Relaxed crystal structures

Li2BaS2 (P-3m1), relaxed in r2SCAN:
{"group": "P-3m1", "cell": {"a": 4.292, "c": 7.136}, "sites": [["Ba", "1a", 0, 0, 0], ["Li", "2d", "1/3", "2/3", 0.6123], ["S", "2d", "1/3", "2/3", 0.272]]}
